Relaxed point defects in YScO3 (Ibca)

Each is one defect in a periodic cell, named by the atoms that it adds and removes. Nearby atoms may have rearranged, and its site needn't be the most stable one. Unless it was free, the lattice is the bulk crystal's, which may come from another functional.

One interstitial P atom (O48PSc16Y16, charge +4, atomic moments summing to 0.5 μB), loosely relaxed in r2SCAN:
81
Lattice="-10.1873 0 0 0 -10.2126 0 0 0 10.2933" pbc="T T T"
Y -7.624 -4.81 0.037
Y -2.542 -0.295 0.063
Y -10.166 -7.668 0.326
Y -5.093 -2.531 0.828
O -1.581 -8.974 1.151
O -6.201 -8.676 1.232
O -3.964 -6.65 1.205
O -8.562 -6.354 1.155
O -3.443 -3.872 1.227
O -9.055 -3.577 1.285
O -1.108 -1.523 1.278
O -6.736 -1.209 1.34
O -8.984 -9.113 1.625
O -1.17 -6.217 1.598
O -6.319 -4.031 1.729
O -3.854 -1.051 1.739
Sc -0.366 -10.179 2.533
Sc -7.632 -7.658 2.521
Sc -2.518 -7.679 2.497
Sc -9.801 -5.159 2.534
Sc -4.681 -5.2 2.533
Sc -5.478 -10.106 2.6
Sc -7.736 -2.577 2.58
Sc -2.441 -2.566 2.572
O -6.267 -6.223 3.426
O -1.138 -4.01 3.415
O -3.899 -9.077 3.455
O -9.025 -1.103 3.453
O -1.115 -8.681 3.803
O -9.058 -6.664 3.805
O -3.439 -6.374 3.79
O -3.898 -3.576 3.816
O -6.698 -8.944 3.897
O -8.581 -3.86 3.946
O -1.585 -1.261 3.929
O -6.22 -1.5 3.975
Y -5.058 -7.604 4.713
Y -0.011 -2.573 4.727
Y -2.445 -4.911 4.964
Y -7.756 -0.263 4.988
Y -2.547 -9.894 5.08
Y -7.646 -5.465 5.092
Y -5.067 -2.662 5.332
Y -10.177 -7.679 5.452
O -1.567 -6.361 6.319
O -8.604 -9.001 6.351
O -3.927 -8.586 6.378
O -6.322 -6.825 6.366
O -6.673 -3.923 6.438
O -1.19 -3.577 6.368
O -9.044 -1.555 6.379
O -3.549 -1.233 6.387
O -1.184 -9.13 6.765
O -9.014 -6.215 6.772
O -6.011 -1.532 7.343
Sc -5.435 -5.415 7.512
O -4.27 -3.466 7.559
Sc -7.969 -2.688 7.634
Sc -2.266 -2.459 7.627
Sc -9.814 -10.164 7.705
Sc -4.645 -9.913 7.651
Sc -7.706 -7.662 7.692
Sc -2.47 -7.64 7.679
Sc -0.384 -5.172 7.684
P -5.184 -2.458 8.25
O -6.281 -9.096 8.539
O -3.864 -6.246 8.537
O -9.006 -4.064 8.662
O -1.23 -1.074 8.653
O -3.499 -9.005 9.033
O -9.065 -8.708 8.982
O -1.097 -6.639 8.961
O -6.649 -6.276 8.999
O -1.59 -3.822 9.013
O -8.616 -1.3 9.028
O -6.159 -3.24 9.133
O -4.276 -1.558 9.11
Y -5.102 -7.636 9.903
Y -0.01 -2.56 9.974
Y -2.541 -5.416 10.243
Y -7.64 -9.929 10.273

One interstitial S atom (O48SSc16Y16, charge -2), relaxed in r2SCAN:
81
Lattice="-10.1873 0 0 0 -10.2126 0 0 0 10.2933" pbc="T T T"
Y -2.508 -5.449 0.029
Y -7.572 -4.779 0.062
Y -5.123 -2.451 0.324
Y -10.112 -7.644 0.421
O -1.518 -8.929 1.217
O -6.263 -8.577 1.321
O -3.952 -6.64 1.322
O -8.548 -6.319 1.277
O -3.403 -3.865 1.252
O -0.967 -1.54 1.3
O -9.031 -3.577 1.354
O -6.79 -1.159 1.427
O -1.144 -6.186 1.705
O -6.226 -3.929 1.707
O -8.965 -9.064 1.77
S -3.755 -0.834 1.865
Sc -2.556 -7.685 2.611
Sc -7.658 -7.602 2.619
Sc -9.756 -5.103 2.622
Sc -4.657 -5.053 2.592
Sc -2.334 -2.689 2.617
Sc -7.619 -2.534 2.643
Sc -0.33 0 2.612
Sc -5.742 -10.064 2.705
O -3.951 -8.972 3.611
O -6.246 -6.114 3.552
O -1.088 -4.039 3.58
O -8.981 -1.086 3.561
O -1.129 -8.678 3.897
O -9.05 -6.608 3.921
O -3.437 -6.31 3.948
O -3.868 -3.566 3.882
O -6.243 -1.519 3.937
O -6.752 -8.846 4.047
O -8.548 -3.841 4.002
O -1.513 -1.284 4.028
Y -5.057 -7.573 4.858
Y -10.103 -2.54 4.894
Y -2.586 -9.893 5.185
Y -7.608 -5.365 5.231
Y -2.483 -4.799 5.203
Y -7.646 -0.294 5.206
Y -10.179 -7.659 5.549
Y -5.033 -2.545 5.492
O -8.585 -8.927 6.401
O -1.573 -6.373 6.411
O -6.616 -3.793 6.441
O -3.472 -1.266 6.426
O -3.906 -8.58 6.456
O -6.208 -6.589 6.49
O -1.018 -3.626 6.476
O -8.978 -1.502 6.506
O -6.205 -1.039 6.658
O -1.176 -9.125 6.838
O -8.984 -6.188 6.817
O -3.848 -4.036 6.802
Sc -2.554 -7.693 7.722
Sc -2.469 -2.594 7.73
Sc -9.758 0 7.731
Sc -7.617 -7.609 7.767
Sc -5.416 -5.109 7.751
Sc -0.306 -5.129 7.792
Sc -7.327 -2.33 7.937
Sc -4.814 -0.173 7.942
O -6.245 -8.909 8.53
O -1.077 -1.182 8.523
O -3.865 -6.23 8.672
O -8.924 -4.062 8.738
O -3.484 -9.006 9.109
O -9.029 -8.672 9.051
O -1.066 -6.672 9.052
O -6.683 -6.355 9.149
O -1.538 -3.913 9.101
O -6.082 -3.727 9.072
O -3.646 -1.688 9.091
O -8.696 -1.218 9.129
O -6.125 -1.139 9.175
Y -5.064 -7.658 9.948
Y -10.125 -2.617 9.932
Y -2.276 -0.274 10.127
Y -7.499 -9.941 10.201

One interstitial S atom (O48SSc16Y16), loosely relaxed in r2SCAN:
81
Lattice="-10.1873 0 0 0 -10.2126 0 0 0 10.2933" pbc="T T T"
Y -5.113 -2.508 0.35
Y -0.11 -7.483 0.658
O -3.525 -3.812 1.195
O -6.72 -1.207 1.207
O -1.739 -8.925 1.32
O -6.264 -8.664 1.278
O -4.05 -6.599 1.283
O -8.582 -6.251 1.31
O -9.061 -3.521 1.277
O -1.109 -1.518 1.261
O -3.914 -1.065 1.641
O -6.294 -3.96 1.654
O -9.032 -9.018 1.774
O -1.301 -6.082 1.755
Sc -5.502 -10.186 2.541
Sc -7.644 -2.531 2.547
Sc -2.561 -2.536 2.538
Sc -0.413 -10.171 2.579
Sc -7.651 -7.635 2.588
Sc -2.646 -7.624 2.609
Sc -4.75 -5.072 2.574
Sc -9.796 -5.039 2.596
O -3.983 -9.059 3.45
O -6.302 -6.176 3.504
O -1.208 -3.979 3.471
O -9.005 -1.085 3.473
O -1.181 -8.626 3.846
O -3.954 -3.552 3.842
O -6.192 -1.528 3.833
O -9.11 -6.626 3.877
O -8.579 -3.856 3.902
O -1.616 -1.228 3.905
O -6.725 -8.942 3.952
O -3.549 -6.317 3.965
Y -0.018 -2.577 4.688
Y -5.117 -7.638 4.784
Y -2.655 -9.892 5.06
Y -7.666 -5.419 5.145
Y -2.527 -4.788 5.145
Y -7.599 -0.346 5.127
Y -0.015 -7.694 5.511
Y -5.08 -2.569 5.492
O -6.629 -3.909 6.337
O -8.955 -1.749 6.304
O -3.495 -1.266 6.344
O -8.649 -9.073 6.443
O -4.007 -8.673 6.438
O -6.226 -6.654 6.425
O -1.595 -6.384 6.381
O -1.107 -3.554 6.421
O -1.244 -9.248 6.595
O -8.993 -6.246 6.787
O -3.886 -4.028 6.791
O -6.257 -1.125 6.78
Sc -10.007 -0.333 7.281
Sc -7.58 -7.625 7.664
Sc -5.446 -5.126 7.709
Sc -0.375 -5.127 7.75
Sc -7.571 -2.608 7.707
Sc -2.587 -2.603 7.706
Sc -4.722 -0.013 7.709
Sc -2.53 -7.68 7.755
O -6.318 -9.135 8.627
O -3.889 -6.255 8.606
O -8.99 -4.061 8.634
O -1.206 -1.183 8.55
O -6.155 -3.612 8.994
O -3.965 -1.531 9.001
O -8.44 -1.393 9.044
O -3.507 -8.975 9.069
O -1.14 -6.589 9.07
O -6.659 -6.348 9.057
O -1.607 -3.853 9.077
S -10.09 -9.267 9.201
O -8.871 -8.077 9.284
Y -5.116 -7.685 9.921
Y -10.154 -2.548 9.894
Y -7.706 -9.899 10.281
Y -2.6 -5.394 10.284
Y -7.631 -4.792 10.285
Y -2.516 -0.295 10.286

One interstitial S atom (O48SSc16Y16, charge +2), loosely relaxed in r2SCAN:
81
Lattice="-10.1873 0 0 0 -10.2126 0 0 0 10.2933" pbc="T T T"
Y -10.123 -7.605 0.296
Y -5.105 -2.518 0.332
O -1.52 -8.89 1.09
O -8.547 -6.329 1.212
O -3.465 -3.713 1.199
O -6.759 -1.269 1.193
O -6.272 -8.634 1.314
O -3.926 -6.552 1.284
O -9.068 -3.575 1.275
O -1.182 -1.526 1.281
O -4.062 -0.507 1.524
O -1.123 -6.087 1.554
O -6.261 -3.993 1.644
O -9.01 -9.1 1.67
Sc -2.361 -7.366 2.474
S -3.253 -9.775 2.576
Sc -7.681 -7.626 2.57
Sc -9.733 -5.108 2.556
Sc -4.75 -5.085 2.572
Sc -7.696 -2.605 2.567
Sc -5.933 -0.035 2.594
Sc -0.407 -0.006 2.574
Sc -2.352 -2.718 2.657
O -6.25 -6.228 3.498
O -1.153 -4.092 3.508
O -9.026 -1.12 3.477
O -9.083 -6.651 3.85
O -3.932 -3.58 3.843
O -4.202 -9.904 3.892
O -1.241 -8.654 3.875
O -3.478 -6.456 3.933
O -8.561 -3.906 3.916
O -6.335 -1.629 3.855
O -6.784 -8.961 3.954
O -1.539 -1.372 4.051
Y -5.097 -7.725 4.804
Y -10.128 -2.627 4.838
Y -7.604 -5.454 5.151
Y -2.558 -4.828 5.185
Y -7.681 -0.364 5.19
Y -2.375 -10.016 5.387
Y -10.165 -7.652 5.522
Y -5.075 -2.535 5.491
O -8.566 -8.974 6.363
O -3.906 -8.7 6.415
O -6.155 -6.682 6.411
O -1.571 -6.366 6.356
O -6.671 -3.867 6.359
O -1.123 -3.612 6.436
O -3.495 -1.289 6.444
O -9.047 -1.572 6.458
O -8.961 -6.221 6.803
O -3.903 -4.017 6.796
O -6.265 -1.104 6.803
O -1.116 -9.074 6.908
Sc -4.721 -10.208 7.729
Sc -7.601 -7.661 7.708
Sc -2.54 -7.613 7.724
Sc -5.456 -5.114 7.712
Sc -0.332 -5.113 7.714
Sc -7.602 -2.562 7.723
Sc -2.537 -2.616 7.713
Sc -9.73 -0.002 7.721
O -1.118 -1.148 8.531
O -6.258 -9.102 8.647
O -3.902 -6.201 8.628
O -8.955 -4 8.627
O -3.488 -8.936 9.045
O -9.035 -8.655 8.983
O -1.118 -6.605 8.99
O -6.152 -3.552 9.016
O -6.667 -6.357 9.067
O -1.552 -3.839 9.066
O -3.919 -1.514 9.054
O -8.551 -1.245 9.08
Y -10.15 -2.564 9.912
Y -5.068 -7.661 9.958
Y -2.379 -0.261 10.063
Y -2.56 -5.348 10.224
Y -7.66 -9.851 10.26
Y -7.601 -4.781 10.272

One interstitial S atom (O48SSc16Y16, charge +4), loosely relaxed in r2SCAN:
81
Lattice="-10.1873 0 0 0 -10.2126 0 0 0 10.2933" pbc="T T T"
Y -10.072 -7.554 0.259
Y -5.14 -2.569 0.302
O -1.473 -8.802 1.066
O -3.552 -3.872 1.122
O -8.529 -6.297 1.236
O -6.727 -1.255 1.2
O -6.205 -8.656 1.294
O -3.886 -6.675 1.296
O -9.074 -3.552 1.298
O -1.221 -1.528 1.373
O -8.925 -9.062 1.622
O -1.133 -6.082 1.625
O -6.296 -4 1.659
O -3.961 -0.986 1.837
Sc -0.24 -10.063 2.447
Sc -2.337 -7.444 2.472
Sc -2.447 -2.975 2.479
Sc -7.643 -2.631 2.547
Sc -7.623 -7.593 2.57
Sc -4.767 -5.174 2.551
Sc -9.723 -5.108 2.574
Sc -5.877 -0.01 2.581
S -2.993 -0.208 2.753
O -3.964 -9.523 3.55
O -6.258 -6.238 3.499
O -1.15 -4.018 3.549
O -9.202 -1.066 3.563
O -9.06 -6.655 3.846
O -3.967 -3.693 3.792
O -2.538 -1.24 3.796
O -6.713 -8.969 3.947
O -1.172 -8.827 3.889
O -3.446 -6.493 3.935
O -6.327 -1.577 3.853
O -8.567 -3.864 3.951
Y -5.101 -7.671 4.826
Y -10.093 -2.642 4.848
Y -7.602 -5.432 5.167
Y -2.573 -4.84 5.194
Y -7.681 -0.339 5.199
Y -2.404 -9.86 5.548
Y -10.137 -7.637 5.524
Y -5.063 -2.535 5.473
O -6.659 -3.843 6.343
O -8.561 -8.957 6.367
O -3.918 -8.671 6.425
O -6.152 -6.642 6.414
O -1.563 -6.357 6.353
O -1.153 -3.548 6.426
O -3.469 -1.253 6.449
O -9.063 -1.56 6.458
O -8.964 -6.192 6.795
O -3.9 -3.984 6.795
O -6.256 -1.103 6.794
O -1.095 -9.02 6.975
Sc -7.6 -7.636 7.701
Sc -5.458 -5.085 7.705
Sc -0.331 -5.07 7.697
Sc -7.611 -2.553 7.707
Sc -2.549 -2.604 7.743
Sc -9.718 -10.198 7.753
Sc -2.516 -7.562 7.763
Sc -4.743 -0.005 7.756
O -6.248 -9.079 8.618
O -3.893 -6.184 8.612
O -8.984 -3.973 8.629
O -1.134 -1.1 8.589
O -9 -8.641 8.983
O -1.082 -6.576 8.975
O -6.183 -3.544 8.994
O -3.486 -8.918 9.053
O -6.677 -6.333 9.059
O -1.569 -3.829 9.092
O -3.943 -1.468 9.106
O -8.55 -1.238 9.083
Y -5.076 -7.63 9.921
Y -10.157 -2.539 9.928
Y -2.383 -0.218 10.104
Y -7.608 -9.854 10.218
Y -2.548 -5.417 10.205
Y -7.626 -4.765 10.25

One interstitial S atom (O48SSc16Y16, charge -1, atomic moments summing to 0.8 μB), relaxed in r2SCAN:
81
Lattice="-10.1873 0 0 0 -10.2126 0 0 0 10.2933" pbc="T T T"
Y -2.519 -5.419 0.018
Y -7.57 -4.779 0.055
Y -5.135 -2.445 0.332
Y -10.102 -7.637 0.399
O -1.51 -8.921 1.21
O -6.275 -8.579 1.309
O -3.946 -6.613 1.321
O -8.556 -6.313 1.269
O -3.407 -3.793 1.254
O -1.002 -1.535 1.306
O -9.039 -3.58 1.356
O -6.802 -1.181 1.408
O -1.155 -6.188 1.706
O -6.228 -3.932 1.714
O -8.965 -9.069 1.76
S -3.729 -0.692 1.99
Sc -0.319 -10.211 2.613
Sc -7.672 -7.592 2.607
Sc -2.485 -7.631 2.572
Sc -9.752 -5.104 2.626
Sc -4.674 -5.055 2.596
Sc -7.639 -2.558 2.648
Sc -5.866 -10.095 2.686
Sc -2.312 -2.701 2.65
O -3.955 -9.114 3.496
O -6.241 -6.132 3.543
O -1.097 -4.053 3.586
O -8.987 -1.095 3.56
O -1.137 -8.682 3.896
O -9.048 -6.61 3.914
O -3.871 -3.583 3.888
O -6.264 -1.54 3.934
O -6.771 -8.858 4.039
O -3.436 -6.373 3.956
O -8.555 -3.852 4.003
O -1.514 -1.298 4.037
Y -5.074 -7.611 4.837
Y -10.102 -2.556 4.91
Y -2.541 -9.919 5.231
Y -7.6 -5.369 5.23
Y -2.497 -4.819 5.218
Y -7.658 -0.31 5.221
Y -10.171 -7.654 5.548
Y -5.036 -2.546 5.503
O -8.584 -8.93 6.398
O -3.881 -8.576 6.402
O -1.558 -6.372 6.417
O -6.177 -6.605 6.456
O -6.615 -3.801 6.454
O -1.038 -3.626 6.481
O -8.981 -1.515 6.514
O -3.476 -1.266 6.46
O -6.207 -1.043 6.662
O -1.169 -9.122 6.844
O -8.97 -6.185 6.816
O -3.849 -4.029 6.814
Sc -2.552 -7.675 7.719
Sc -5.414 -5.108 7.75
Sc -9.751 0 7.73
Sc -7.609 -7.608 7.751
Sc -0.296 -5.12 7.791
Sc -2.472 -2.598 7.751
Sc -7.333 -2.335 7.941
Sc -4.821 -0.172 7.95
O -6.237 -8.903 8.523
O -1.076 -1.174 8.522
O -3.861 -6.222 8.668
O -8.913 -4.046 8.737
O -9.024 -8.663 9.038
O -3.488 -8.998 9.093
O -1.077 -6.656 9.056
O -6.678 -6.345 9.127
O -1.526 -3.904 9.105
O -6.056 -3.717 9.097
O -8.697 -1.213 9.129
O -3.629 -1.674 9.161
O -6.12 -1.136 9.177
Y -5.063 -7.645 9.946
Y -10.123 -2.609 9.94
Y -2.251 -0.246 10.105
Y -7.503 -9.93 10.178

One interstitial S atom (O48SSc16Y16, charge +1, atomic moments summing to 0.8 μB), loosely relaxed in r2SCAN:
81
Lattice="-10.1873 0 0 0 -10.2126 0 0 0 10.2933" pbc="T T T"
Y -10.125 -7.614 0.29
Y -5.113 -2.588 0.337
O -1.552 -8.851 1.131
O -8.543 -6.344 1.204
O -3.479 -3.832 1.197
O -6.776 -1.297 1.168
O -6.255 -8.682 1.283
O -3.888 -6.577 1.297
O -9.071 -3.574 1.268
O -1.148 -1.517 1.298
O -1.089 -6.067 1.54
O -9.011 -9.106 1.63
O -6.282 -4.038 1.635
O -4.011 -1.207 1.728
Sc -2.289 -7.316 2.527
Sc -5.79 -0.11 2.542
Sc -0.399 -10.188 2.584
S -3.309 -9.564 2.604
Sc -7.671 -7.658 2.562
Sc -9.742 -5.081 2.562
Sc -4.738 -5.102 2.563
Sc -7.701 -2.594 2.563
Sc -2.5 -2.627 2.603
O -6.245 -6.253 3.486
O -1.193 -4.067 3.497
O -9.036 -1.115 3.465
O -9.055 -6.629 3.849
O -6.346 -1.646 3.849
O -6.772 -8.986 3.908
O -1.045 -8.621 3.898
O -8.579 -3.886 3.92
O -3.977 -3.615 3.857
O -4.253 -9.873 3.956
O -3.458 -6.46 3.964
O -1.582 -1.319 4.007
Y -5.104 -7.733 4.787
Y -10.176 -2.601 4.787
Y -7.59 -5.431 5.131
Y -2.565 -4.8 5.185
Y -7.679 -0.356 5.153
Y -2.388 -9.942 5.304
Y -10.13 -7.628 5.55
Y -5.064 -2.503 5.488
O -6.66 -3.848 6.337
O -8.543 -8.966 6.37
O -3.901 -8.661 6.43
O -6.154 -6.674 6.398
O -1.564 -6.342 6.36
O -1.128 -3.574 6.437
O -9.082 -1.55 6.435
O -3.456 -1.245 6.426
O -8.932 -6.183 6.81
O -3.901 -3.979 6.816
O -6.266 -1.085 6.789
O -1.118 -9.071 6.883
Sc -9.761 -10.207 7.727
Sc -4.698 -10.197 7.722
Sc -7.58 -7.656 7.71
Sc -2.526 -7.631 7.722
Sc -5.452 -5.106 7.7
Sc -0.336 -5.088 7.706
Sc -7.619 -2.554 7.7
Sc -2.54 -2.563 7.726
O -6.243 -9.092 8.634
O -3.895 -6.205 8.624
O -8.975 -3.975 8.616
O -1.167 -1.081 8.635
O -9.024 -8.648 8.974
O -1.092 -6.603 8.973
O -6.195 -3.572 8.977
O -3.966 -1.521 9.039
O -3.472 -8.954 9.072
O -6.651 -6.356 9.071
O -1.562 -3.823 9.065
O -8.567 -1.239 9.057
Y -10.166 -2.536 9.926
Y -5.052 -7.666 9.968
Y -7.643 -9.865 10.247
Y -2.536 -5.373 10.218
Y -2.508 -0.316 10.232
Y -7.633 -4.787 10.257

One interstitial S atom (O48SSc16Y16, charge +3, atomic moments summing to 0.8 μB), loosely relaxed in r2SCAN:
81
Lattice="-10.1873 0 0 0 -10.2126 0 0 0 10.2933" pbc="T T T"
Y -10.111 -7.609 0.29
Y -5.119 -2.551 0.308
O -1.53 -8.888 1.115
O -8.543 -6.33 1.215
O -3.478 -3.737 1.185
O -6.748 -1.277 1.184
O -6.237 -8.657 1.318
O -3.901 -6.596 1.3
O -9.073 -3.572 1.28
O -1.191 -1.503 1.268
O -1.115 -6.09 1.571
O -6.267 -4.005 1.645
O -3.985 -0.577 1.627
O -8.985 -9.101 1.663
Sc -2.315 -7.37 2.487
S -3.296 -9.824 2.612
Sc -7.661 -7.606 2.573
Sc -9.727 -5.105 2.563
Sc -4.748 -5.104 2.57
Sc -2.36 -2.761 2.62
Sc -7.685 -2.632 2.565
Sc -6.003 -0.047 2.599
Sc -0.34 -0.001 2.551
O -6.255 -6.225 3.503
O -1.153 -4.082 3.507
O -9.025 -1.11 3.479
O -9.078 -6.655 3.845
O -3.934 -3.592 3.829
O -4.192 -9.868 3.86
O -1.243 -8.69 3.878
O -3.474 -6.479 3.938
O -8.584 -3.888 3.93
O -6.332 -1.629 3.856
O -6.771 -8.963 3.964
O -1.622 -1.308 3.959
Y -5.115 -7.691 4.838
Y -10.159 -2.595 4.814
Y -7.619 -5.441 5.161
Y -2.56 -4.832 5.183
Y -7.676 -0.369 5.215
Y -2.348 -10.001 5.452
Y -10.158 -7.639 5.525
Y -5.079 -2.547 5.493
O -8.568 -8.971 6.362
O -3.896 -8.702 6.404
O -6.165 -6.665 6.42
O -1.571 -6.362 6.357
O -6.673 -3.865 6.356
O -1.134 -3.592 6.418
O -9.067 -1.569 6.444
O -3.499 -1.29 6.436
O -8.967 -6.218 6.805
O -3.905 -4.018 6.792
O -6.265 -1.11 6.809
O -1.104 -9.053 6.937
Sc -4.729 -10.207 7.731
Sc -7.608 -7.654 7.708
Sc -2.537 -7.593 7.736
Sc -5.461 -5.107 7.712
Sc -0.338 -5.102 7.705
Sc -7.617 -2.569 7.713
Sc -2.541 -2.625 7.71
Sc -9.718 0 7.727
O -1.117 -1.151 8.508
O -6.256 -9.094 8.637
O -3.903 -6.191 8.631
O -8.966 -3.996 8.623
O -3.494 -8.925 9.047
O -9.029 -8.655 8.985
O -1.11 -6.601 8.994
O -6.167 -3.554 9.006
O -6.673 -6.354 9.067
O -1.559 -3.84 9.065
O -3.919 -1.493 9.076
O -8.551 -1.246 9.075
Y -5.07 -7.647 9.948
Y -10.152 -2.56 9.909
Y -2.347 -0.238 10.029
Y -7.649 -9.854 10.235
Y -2.556 -5.363 10.224
Y -7.614 -4.782 10.263

One interstitial Cl atom (ClO48Sc16Y16, charge -1), loosely relaxed in r2SCAN:
81
Lattice="-10.1873 0 0 0 -10.2126 0 0 0 10.2933" pbc="T T T"
Y -2.544 -5.423 0.032
Y -7.635 -4.87 0.072
Y -0.022 -7.731 0.364
Y -5.107 -2.661 0.401
O -1.63 -8.996 1.224
O -6.193 -8.75 1.191
O -8.66 -6.41 1.205
O -6.738 -1.306 1.201
O -3.993 -6.669 1.304
O -3.495 -3.943 1.343
O -9.115 -3.646 1.315
O -1.153 -1.561 1.333
O -8.998 -9.191 1.575
O -1.212 -6.251 1.67
O -6.312 -4.069 1.748
O -3.951 -1.151 1.705
Sc -7.664 -7.685 2.492
Sc -5.521 -0.073 2.533
Sc -2.588 -7.68 2.578
Sc -9.857 -5.148 2.591
Sc -4.714 -5.148 2.636
Sc -7.665 -2.6 2.581
Sc -2.6 -2.567 2.619
Sc -0.391 -0.019 2.557
O -3.917 -9.126 3.428
O -6.291 -6.298 3.467
O -1.229 -4.027 3.515
O -9.05 -1.134 3.451
O -6.823 -9.002 3.725
O -9.048 -6.665 3.841
O -6.299 -1.678 3.815
O -1.108 -8.683 3.855
O -8.637 -3.894 3.944
O -3.533 -6.374 3.959
O -4.003 -3.512 3.96
O -1.632 -1.259 3.964
Y -5.186 -7.827 4.756
Y -0.017 -2.574 4.764
Y -7.65 -0.277 5.036
Y -2.543 -9.866 5.133
Y -7.591 -5.418 5.106
Y -2.588 -4.802 5.189
Y -10.162 -7.658 5.495
Y -5.044 -2.361 5.566
O -5.615 -10.209 5.754
O -8.586 -8.975 6.323
O -3.739 -8.355 6.356
O -6.203 -6.641 6.409
O -1.54 -6.34 6.375
O -6.701 -3.752 6.352
O -1.049 -3.613 6.441
O -8.958 -1.589 6.423
O -3.361 -1.164 6.545
O -1.139 -9.12 6.798
O -8.965 -6.175 6.756
O -3.909 -3.955 6.805
Sc -4.673 -9.795 7.453
Sc -7.639 -7.63 7.694
Sc -2.433 -7.631 7.745
Sc -0.373 -5.152 7.722
Sc -5.411 -5.126 7.72
Sc -7.905 -2.786 7.742
Sc -9.804 -0.026 7.717
Sc -2.481 -2.575 7.784
Cl -5.964 -1.447 8.256
O -6.259 -8.952 8.507
O -3.866 -6.211 8.649
O -9.011 -4.114 8.716
O -1.137 -1.093 8.655
O -3.473 -8.991 9.035
O -9.066 -8.729 8.976
O -1.082 -6.671 9.03
O -6.756 -6.442 9.112
O -1.494 -3.962 9.087
O -6.129 -3.91 9.139
O -8.692 -1.342 9.097
O -3.539 -2.061 9.354
Y -5.087 -7.655 9.914
Y -0.05 -2.595 10.013
Y -7.585 -9.961 10.184
Y -2.572 -0.385 10.289

One interstitial Cl atom (ClO48Sc16Y16, charge +1), loosely relaxed in r2SCAN:
81
Lattice="-10.1873 0 0 0 -10.2126 0 0 0 10.2933" pbc="T T T"
Y -2.553 -5.391 0.015
Y -7.625 -4.792 0
Y -10.185 -7.641 0.356
Y -5.124 -2.494 0.401
O -1.57 -8.951 1.216
O -6.314 -8.425 1.168
O -8.605 -6.332 1.233
O -6.789 -1.202 1.198
O -3.96 -6.657 1.293
O -3.51 -3.805 1.268
O -9.12 -3.604 1.269
O -1.103 -1.562 1.307
O -3.877 -0.883 1.597
O -9 -9.083 1.668
O -1.184 -6.179 1.656
O -6.316 -3.993 1.661
Sc -5.322 -9.669 2.331
Sc -7.799 -2.598 2.47
Sc -0.364 -10.192 2.579
Sc -7.707 -7.607 2.584
Sc -2.476 -7.598 2.584
Sc -9.822 -5.12 2.585
Sc -4.72 -5.121 2.62
Sc -2.432 -2.612 2.597
Cl -5.115 -1.622 3.228
O -3.836 -8.98 3.459
O -6.285 -6.226 3.514
O -1.201 -3.992 3.492
O -8.984 -1.094 3.496
O -6.59 -9.032 3.845
O -1.079 -8.676 3.867
O -9.066 -6.64 3.875
O -8.659 -3.881 3.918
O -1.606 -1.251 3.938
O -3.449 -6.374 3.962
O -3.978 -3.755 4.007
O -6.482 -2.187 4.132
Y -5.063 -7.622 4.825
Y -10.182 -2.539 4.809
Y -2.532 -9.876 5.15
Y -7.602 -0.326 5.148
Y -7.62 -5.387 5.155
Y -2.503 -4.819 5.2
Y -10.159 -7.669 5.531
Y -4.974 -2.658 5.75
O -8.528 -8.973 6.325
O -3.951 -8.676 6.44
O -6.198 -6.64 6.447
O -1.553 -6.378 6.39
O -9.016 -1.533 6.423
O -3.407 -1.245 6.415
O -6.672 -3.896 6.459
O -1.066 -3.58 6.466
O -1.162 -9.123 6.801
O -8.968 -6.208 6.81
O -6.226 -1.093 6.79
O -3.823 -4.044 6.934
Sc -9.776 -10.209 7.702
Sc -4.678 -10.206 7.734
Sc -2.5 -7.658 7.729
Sc -7.623 -7.648 7.704
Sc -0.338 -5.11 7.743
Sc -7.621 -2.546 7.748
Sc -5.47 -5.114 7.766
Sc -2.482 -2.548 7.773
O -6.26 -9.098 8.618
O -3.868 -6.199 8.63
O -8.963 -3.982 8.634
O -1.139 -1.099 8.624
O -9.079 -8.651 8.973
O -1.118 -6.625 9.023
O -6.187 -3.538 9.049
O -3.943 -1.538 9.033
O -3.46 -8.959 9.078
O -6.692 -6.328 9.057
O -1.556 -3.849 9.116
O -8.572 -1.218 9.059
Y -5.061 -7.606 9.838
Y -10.158 -2.54 9.912
Y -7.658 -9.844 10.269
Y -2.473 -0.305 10.256
